Relaxed structures from a DFT study of SiICH2CHCH2 adsorbed on Si-terminated CoSi2(111)

They can include metastable forms and reference structures, such as a clean host or a free molecule. Learned potentials proposed many of the starting structures, and made any amorphous part.

A slab (C3Co36H5ISi73), relaxed in rev-vdW-DF2 with the first 54 atoms held:
118
Lattice="11.3475 0 0 -5.6737 9.8272 0 0 0 27.5" pbc="T T F"
Si 0 2.184 6
Si 3.783 2.184 6
Si 7.565 2.184 6
Si -1.891 5.46 6
Si 1.891 5.46 6
Si 5.674 5.46 6
Si -3.782 8.735 6
Si 0 8.735 6
Si 3.783 8.735 6
Co 1.891 1.092 6.772
Co 5.674 1.092 6.772
Co 9.456 1.092 6.772
Co 0 4.368 6.772
Co 3.783 4.368 6.772
Co 7.565 4.368 6.772
Co -1.891 7.643 6.772
Co 1.891 7.643 6.772
Co 5.674 7.643 6.772
Si 0 0 7.544
Si 3.783 0 7.544
Si 7.565 0 7.544
Si -1.891 3.276 7.544
Si 1.891 3.276 7.544
Si 5.674 3.276 7.544
Si -3.783 6.552 7.544
Si 0 6.552 7.544
Si 3.783 6.552 7.544
Si 1.891 1.092 9.088
Si 5.674 1.092 9.088
Si 9.456 1.092 9.088
Si 0 4.368 9.088
Si 3.783 4.368 9.088
Si 7.565 4.368 9.088
Si -1.891 7.643 9.088
Si 1.891 7.643 9.088
Si 5.674 7.643 9.088
Co 0 0 9.861
Co 3.783 0 9.861
Co 7.565 0 9.861
Co -1.891 3.276 9.861
Co 1.891 3.276 9.861
Co 5.674 3.276 9.861
Co -3.783 6.552 9.861
Co 0 6.552 9.861
Co 3.783 6.552 9.861
Si 0 2.184 10.633
Si 3.783 2.184 10.633
Si 7.565 2.184 10.633
Si -1.891 5.46 10.633
Si 1.891 5.46 10.633
Si 5.674 5.46 10.633
Si -3.782 8.735 10.633
Si 0 8.735 10.633
Si 3.783 8.735 10.633
Si -1.868 3.253 12.191
Si 1.912 3.272 12.193
Si 5.703 3.253 12.192
Si -3.761 6.541 12.187
Si 0.03 6.538 12.188
Si 3.806 6.55 12.179
Si -5.659 9.812 12.192
Si -1.859 9.814 12.189
Si 1.923 9.806 12.185
Co 0.02 2.171 12.938
Co 3.799 2.171 12.931
Co -1.874 5.447 12.927
Co 5.697 5.44 12.932
Co -3.757 8.73 12.928
Co 0.028 8.719 12.939
Co 7.592 2.156 12.961
Co 1.919 5.457 12.952
Co 3.802 8.726 12.978
Si 1.906 1.081 13.715
Si 5.689 1.078 13.697
Si 7.582 4.349 13.701
Si 0.021 4.364 13.699
Si 3.802 4.357 13.7
Si -1.871 7.633 13.702
Si 1.909 7.64 13.743
Si 5.692 7.631 13.69
Si 9.479 1.081 13.755
Si 0.034 2.191 15.238
Si 3.784 2.171 15.241
Si 5.705 5.445 15.233
Si -1.889 5.458 15.223
Si -3.746 8.714 15.228
Si -0.007 8.723 15.244
Si 7.614 2.15 15.28
Si 1.924 5.489 15.274
Si 3.757 8.713 15.299
Co 1.886 1.073 16.033
Co 5.678 1.076 15.991
Co 0.027 4.37 15.996
Co 3.8 4.368 15.996
Co 7.568 4.35 16.012
Co -1.877 7.632 16.019
Co 5.694 7.637 15.974
Co 9.533 1.119 16.1
Co 1.836 7.662 16.122
Si -1.867 3.352 16.641
Si 3.783 0.003 16.688
Si 1.914 3.27 16.663
Si 5.665 3.263 16.654
Si -3.778 6.548 16.671
Si -0.044 6.523 16.698
Si -5.655 9.793 16.67
Si 7.533 0.045 16.75
Si 3.9 6.505 16.802
C 9.96 0.55 18.191
Si 2.279 7.371 18.3
C 8.446 0.328 18.46
H 4.817 9.506 18.64
H 10.357 1.438 18.704
H 8.034 1.261 18.879
C 2.464 8.951 19.357
H 1.473 9.077 19.828
I 1.436 5.633 19.898
H 3.198 8.816 20.171

A slab (C3Co36H5ISi73), relaxed in rev-vdW-DF2 with the first 54 atoms held:
118
Lattice="11.3475 0 0 -5.6737 9.8272 0 0 0 27.5" pbc="T T F"
Si 0 2.184 6
Si 3.783 2.184 6
Si 7.565 2.184 6
Si -1.891 5.46 6
Si 1.891 5.46 6
Si 5.674 5.46 6
Si -3.782 8.735 6
Si 0 8.735 6
Si 3.783 8.735 6
Co 1.891 1.092 6.772
Co 5.674 1.092 6.772
Co 9.456 1.092 6.772
Co 0 4.368 6.772
Co 3.783 4.368 6.772
Co 7.565 4.368 6.772
Co -1.891 7.643 6.772
Co 1.891 7.643 6.772
Co 5.674 7.643 6.772
Si 0 0 7.544
Si 3.783 0 7.544
Si 7.565 0 7.544
Si -1.891 3.276 7.544
Si 1.891 3.276 7.544
Si 5.674 3.276 7.544
Si -3.783 6.552 7.544
Si 0 6.552 7.544
Si 3.783 6.552 7.544
Si 1.891 1.092 9.088
Si 5.674 1.092 9.088
Si 9.456 1.092 9.088
Si 0 4.368 9.088
Si 3.783 4.368 9.088
Si 7.565 4.368 9.088
Si -1.891 7.643 9.088
Si 1.891 7.643 9.088
Si 5.674 7.643 9.088
Co 0 0 9.861
Co 3.783 0 9.861
Co 7.565 0 9.861
Co -1.891 3.276 9.861
Co 1.891 3.276 9.861
Co 5.674 3.276 9.861
Co -3.783 6.552 9.861
Co 0 6.552 9.861
Co 3.783 6.552 9.861
Si 0 2.184 10.633
Si 3.783 2.184 10.633
Si 7.565 2.184 10.633
Si -1.891 5.46 10.633
Si 1.891 5.46 10.633
Si 5.674 5.46 10.633
Si -3.782 8.735 10.633
Si 0 8.735 10.633
Si 3.783 8.735 10.633
Si -1.871 3.267 12.182
Si 1.909 3.28 12.19
Si 5.687 3.259 12.18
Si -3.766 6.548 12.185
Si 0.019 6.546 12.183
Si 3.796 6.54 12.181
Si -1.857 9.803 12.184
Si 1.901 9.809 12.189
Si 5.677 9.791 12.198
Co 0.015 2.161 12.919
Co 3.797 2.169 12.935
Co 7.586 2.174 12.924
Co 5.686 5.448 12.92
Co -1.877 5.458 12.923
Co -3.757 8.725 12.95
Co 1.907 5.478 12.971
Co 0.034 8.709 12.99
Co 3.765 8.703 12.975
Si 1.905 1.081 13.7
Si 5.687 1.087 13.697
Si 9.467 1.08 13.702
Si 0.008 4.354 13.677
Si 3.797 4.363 13.697
Si 7.575 4.36 13.692
Si -1.878 7.633 13.74
Si 5.69 7.634 13.702
Si 1.894 7.632 13.822
Si 0.005 2.163 15.226
Si 3.789 2.217 15.232
Si 7.573 2.197 15.223
Si -1.92 5.423 15.205
Si 5.709 5.431 15.208
Si 1.909 5.446 15.273
Si -3.735 8.719 15.271
Si 0.004 8.727 15.296
Si 3.761 8.706 15.281
Co 1.899 1.089 16.001
Co 5.666 1.097 15.991
Co 9.467 1.072 16.01
Co -0.009 4.345 15.964
Co 3.793 4.388 16.01
Co 7.579 4.356 16.014
Co 5.681 7.637 15.996
Co -1.864 7.574 16.119
Co 1.879 7.612 16.377
Si 7.566 0.109 16.642
Si -0.041 6.44 16.617
Si 1.887 3.272 16.656
Si 5.677 3.283 16.681
Si 9.466 3.254 16.684
Si 3.878 6.532 16.683
Si 7.522 6.515 16.681
Si -5.664 9.819 16.66
Si 3.761 0.122 16.777
C 1.147 7.162 18.321
C 2.635 7.324 18.294
Si -1.514 8.174 18.258
H 0.913 6.13 18.648
H 3.041 8.263 18.69
H 3.123 6.466 18.795
C 0.253 8.156 19.041
H 0.661 9.178 18.992
I -3.139 7.726 20.094
H 0.149 7.882 20.104

A slab (C3Co36H5ISi73), relaxed in rev-vdW-DF2 with the first 54 atoms held:
118
Lattice="11.3475 0 0 -5.6737 9.8272 0 0 0 27.5" pbc="T T F"
Si 0 2.184 6
Si 3.783 2.184 6
Si 7.565 2.184 6
Si -1.891 5.46 6
Si 1.891 5.46 6
Si 5.674 5.46 6
Si -3.782 8.735 6
Si 0 8.735 6
Si 3.783 8.735 6
Co 1.891 1.092 6.772
Co 5.674 1.092 6.772
Co 9.456 1.092 6.772
Co 0 4.368 6.772
Co 3.783 4.368 6.772
Co 7.565 4.368 6.772
Co -1.891 7.643 6.772
Co 1.891 7.643 6.772
Co 5.674 7.643 6.772
Si 0 0 7.544
Si 3.783 0 7.544
Si 7.565 0 7.544
Si -1.891 3.276 7.544
Si 1.891 3.276 7.544
Si 5.674 3.276 7.544
Si -3.783 6.552 7.544
Si 0 6.552 7.544
Si 3.783 6.552 7.544
Si 1.891 1.092 9.088
Si 5.674 1.092 9.088
Si 9.456 1.092 9.088
Si 0 4.368 9.088
Si 3.783 4.368 9.088
Si 7.565 4.368 9.088
Si -1.891 7.643 9.088
Si 1.891 7.643 9.088
Si 5.674 7.643 9.088
Co 0 0 9.861
Co 3.783 0 9.861
Co 7.565 0 9.861
Co -1.891 3.276 9.861
Co 1.891 3.276 9.861
Co 5.674 3.276 9.861
Co -3.783 6.552 9.861
Co 0 6.552 9.861
Co 3.783 6.552 9.861
Si 0 2.184 10.633
Si 3.783 2.184 10.633
Si 7.565 2.184 10.633
Si -1.891 5.46 10.633
Si 1.891 5.46 10.633
Si 5.674 5.46 10.633
Si -3.782 8.735 10.633
Si 0 8.735 10.633
Si 3.783 8.735 10.633
Si -1.868 3.26 12.185
Si 1.917 3.269 12.185
Si 5.699 3.269 12.188
Si -3.761 6.541 12.184
Si 0.028 6.544 12.191
Si 3.806 6.546 12.184
Si -5.658 9.804 12.198
Si -1.859 9.797 12.194
Si 1.922 9.802 12.183
Co 0.026 2.176 12.929
Co 3.804 2.163 12.923
Co 7.585 2.168 12.935
Co -1.873 5.449 12.929
Co 1.912 5.455 12.939
Co -3.761 8.716 12.941
Co 5.694 5.46 12.952
Co 0.034 8.717 12.962
Co 3.803 8.715 12.98
Si 1.907 1.079 13.699
Si 5.692 1.079 13.697
Si 9.473 1.078 13.701
Si 0.017 4.362 13.704
Si 3.801 4.357 13.676
Si 7.579 4.36 13.691
Si -1.868 7.632 13.72
Si 1.917 7.628 13.759
Si 5.69 7.641 13.755
Si 0.011 2.186 15.233
Si 3.798 2.154 15.229
Si 7.575 2.199 15.233
Si -1.856 5.429 15.221
Si 1.895 5.432 15.244
Si -3.747 8.723 15.24
Si 5.685 5.463 15.259
Si 0.051 8.702 15.288
Si 3.797 8.69 15.311
Co 1.909 1.075 16.011
Co 5.688 1.073 15.993
Co 9.45 1.087 15.991
Co 3.788 4.333 15.957
Co 0.021 4.353 16.023
Co 7.583 4.371 15.996
Co -1.884 7.619 16.031
Co 5.746 7.664 16.114
Co 1.917 7.557 16.151
Si 0.005 0.068 16.615
Si 5.682 3.262 16.633
Si -1.884 3.27 16.673
Si 1.911 3.255 16.68
Si 3.81 6.446 16.745
Si -3.756 6.526 16.687
Si -0.032 6.508 16.7
Si -1.878 9.816 16.669
Si 7.554 0.116 16.789
C 6.125 7.138 18.213
Si 2.122 8.144 18.298
C 4.621 6.837 18.479
H 6.703 6.302 18.666
H 6.482 8.047 18.717
H 4.351 8.966 18.901
H 4.509 5.934 19.101
C 3.851 8.005 19.115
I 0.371 7.869 20.053
H 3.773 7.91 20.209

A slab (C3Co36H5ISi73), relaxed in rev-vdW-DF2 with the first 54 atoms held:
118
Lattice="11.3475 0 0 -5.6737 9.8272 0 0 0 27.5" pbc="T T F"
Si 0 2.184 6
Si 3.783 2.184 6
Si 7.565 2.184 6
Si -1.891 5.46 6
Si 1.891 5.46 6
Si 5.674 5.46 6
Si -3.782 8.735 6
Si 0 8.735 6
Si 3.783 8.735 6
Co 1.891 1.092 6.772
Co 5.674 1.092 6.772
Co 9.456 1.092 6.772
Co 0 4.368 6.772
Co 3.783 4.368 6.772
Co 7.565 4.368 6.772
Co -1.891 7.643 6.772
Co 1.891 7.643 6.772
Co 5.674 7.643 6.772
Si 0 0 7.544
Si 3.783 0 7.544
Si 7.565 0 7.544
Si -1.891 3.276 7.544
Si 1.891 3.276 7.544
Si 5.674 3.276 7.544
Si -3.783 6.552 7.544
Si 0 6.552 7.544
Si 3.783 6.552 7.544
Si 1.891 1.092 9.088
Si 5.674 1.092 9.088
Si 9.456 1.092 9.088
Si 0 4.368 9.088
Si 3.783 4.368 9.088
Si 7.565 4.368 9.088
Si -1.891 7.643 9.088
Si 1.891 7.643 9.088
Si 5.674 7.643 9.088
Co 0 0 9.861
Co 3.783 0 9.861
Co 7.565 0 9.861
Co -1.891 3.276 9.861
Co 1.891 3.276 9.861
Co 5.674 3.276 9.861
Co -3.783 6.552 9.861
Co 0 6.552 9.861
Co 3.783 6.552 9.861
Si 0 2.184 10.633
Si 3.783 2.184 10.633
Si 7.565 2.184 10.633
Si -1.891 5.46 10.633
Si 1.891 5.46 10.633
Si 5.674 5.46 10.633
Si -3.782 8.735 10.633
Si 0 8.735 10.633
Si 3.783 8.735 10.633
Si -1.866 3.254 12.188
Si 1.915 3.255 12.188
Si 5.713 3.261 12.193
Si -3.759 6.542 12.19
Si 0.032 6.535 12.186
Si 3.814 6.548 12.193
Si -5.659 9.811 12.184
Si -1.874 9.811 12.192
Si 1.926 9.809 12.18
Co 0.019 2.168 12.938
Co 3.812 2.175 12.929
Co -1.864 5.449 12.926
Co 1.922 5.44 12.929
Co 5.701 5.45 12.938
Co 0.019 8.722 12.935
Co 7.595 2.159 12.956
Co -3.776 8.723 12.957
Co 3.807 8.725 12.978
Si 1.909 1.083 13.696
Si 5.691 1.078 13.7
Si 9.483 1.079 13.744
Si 7.588 4.35 13.698
Si 0.019 4.356 13.703
Si 3.804 4.359 13.712
Si -1.881 7.636 13.702
Si 1.91 7.632 13.693
Si 5.687 7.629 13.753
Si 0.026 2.196 15.245
Si 3.803 2.187 15.24
Si 1.888 5.439 15.229
Si 5.698 5.429 15.239
Si -1.86 5.458 15.222
Si 0.005 8.715 15.236
Si 7.606 2.143 15.278
Si -3.801 8.711 15.277
Si 3.809 8.77 15.3
Co 1.907 1.096 15.99
Co 5.696 1.076 15.996
Co 7.584 4.343 15.995
Co 0.014 4.362 16.019
Co 3.799 4.381 16.029
Co -1.877 7.648 16.012
Co 1.905 7.626 15.976
Co 9.529 1.132 16.124
Co 5.687 7.567 16.099
Si -3.705 6.494 16.638
Si 3.796 0.012 16.651
Si -1.867 3.328 16.698
Si 1.913 3.271 16.686
Si 5.68 3.261 16.665
Si 0.015 6.55 16.67
Si 3.769 6.551 16.671
Si 0.08 0.008 16.753
Si 1.816 9.743 16.805
C 4.98 7.471 18.188
Si 9.047 0.892 18.3
C 5.538 8.896 18.46
H 3.964 7.44 18.644
H 5.557 6.684 18.695
H -4.797 8.789 18.883
C 4.642 9.758 19.357
H 10.918 0.721 19.842
I 7.965 2.489 19.9
H 4.152 9.183 20.162

A slab (C3Co36H5ISi73), relaxed in rev-vdW-DF2 with the first 54 atoms held:
118
Lattice="11.3475 0 0 -5.6737 9.8272 0 0 0 27.5" pbc="T T F"
Si 0 2.184 6
Si 3.783 2.184 6
Si 7.565 2.184 6
Si -1.891 5.46 6
Si 1.891 5.46 6
Si 5.674 5.46 6
Si -3.782 8.735 6
Si 0 8.735 6
Si 3.783 8.735 6
Co 1.891 1.092 6.772
Co 5.674 1.092 6.772
Co 9.456 1.092 6.772
Co 0 4.368 6.772
Co 3.783 4.368 6.772
Co 7.565 4.368 6.772
Co -1.891 7.643 6.772
Co 1.891 7.643 6.772
Co 5.674 7.643 6.772
Si 0 0 7.544
Si 3.783 0 7.544
Si 7.565 0 7.544
Si -1.891 3.276 7.544
Si 1.891 3.276 7.544
Si 5.674 3.276 7.544
Si -3.783 6.552 7.544
Si 0 6.552 7.544
Si 3.783 6.552 7.544
Si 1.891 1.092 9.088
Si 5.674 1.092 9.088
Si 9.456 1.092 9.088
Si 0 4.368 9.088
Si 3.783 4.368 9.088
Si 7.565 4.368 9.088
Si -1.891 7.643 9.088
Si 1.891 7.643 9.088
Si 5.674 7.643 9.088
Co 0 0 9.861
Co 3.783 0 9.861
Co 7.565 0 9.861
Co -1.891 3.276 9.861
Co 1.891 3.276 9.861
Co 5.674 3.276 9.861
Co -3.783 6.552 9.861
Co 0 6.552 9.861
Co 3.783 6.552 9.861
Si 0 2.184 10.633
Si 3.783 2.184 10.633
Si 7.565 2.184 10.633
Si -1.891 5.46 10.633
Si 1.891 5.46 10.633
Si 5.674 5.46 10.633
Si -3.782 8.735 10.633
Si 0 8.735 10.633
Si 3.783 8.735 10.633
Si -1.861 3.26 12.193
Si 1.92 3.257 12.189
Si 5.696 3.253 12.195
Si -3.756 6.544 12.185
Si 0.02 6.54 12.188
Si 3.812 6.54 12.188
Si -5.639 9.817 12.183
Si -1.871 9.813 12.177
Si 1.92 9.821 12.189
Co 0.028 2.168 12.943
Co 7.595 2.175 12.938
Co -1.871 5.444 12.941
Co 5.698 5.44 12.94
Co 1.912 5.451 12.933
Co 0.03 8.73 12.933
Co 3.808 8.733 12.946
Co 3.804 2.162 12.956
Co -3.757 8.728 12.964
Si 1.907 1.077 13.742
Si 5.7 1.084 13.705
Si 9.481 1.086 13.718
Si 0.019 4.355 13.708
Si 3.8 4.351 13.698
Si 7.586 4.361 13.717
Si -1.871 7.638 13.687
Si 1.914 7.638 13.695
Si 5.691 7.632 13.68
Si 1.896 5.459 15.228
Si 0.032 8.725 15.232
Si 3.783 2.135 15.278
Si 0.013 2.195 15.251
Si 7.602 2.19 15.252
Si 5.706 5.427 15.251
Si -1.858 5.451 15.256
Si 3.797 8.749 15.257
Si -3.764 8.762 15.289
Co 5.649 7.599 15.926
Co 5.699 1.084 16.002
Co 9.5 1.097 16.034
Co 3.8 4.336 15.994
Co 0.023 4.363 16.025
Co 7.596 4.39 16.035
Co -1.866 7.637 15.967
Co 1.902 7.655 16.007
Co 1.852 1.131 16.116
Si 3.739 6.504 16.592
Si 7.585 0.017 16.671
Si -1.888 3.279 16.706
Si 1.899 3.322 16.692
Si 5.707 3.267 16.656
Si -3.778 6.594 16.734
Si 0.006 6.558 16.669
Si -1.779 9.755 16.797
Si 5.656 9.761 16.756
Si 2.327 0.873 18.288
C 6.667 7.311 18.343
C 5.965 8.72 18.433
H 5.972 6.525 18.682
H 4.958 8.563 18.856
H -3.834 7.306 19.056
C -4.592 9.695 19.32
H 0.406 0.634 19.743
I 3.343 2.511 19.889
H -4.099 9.187 20.168
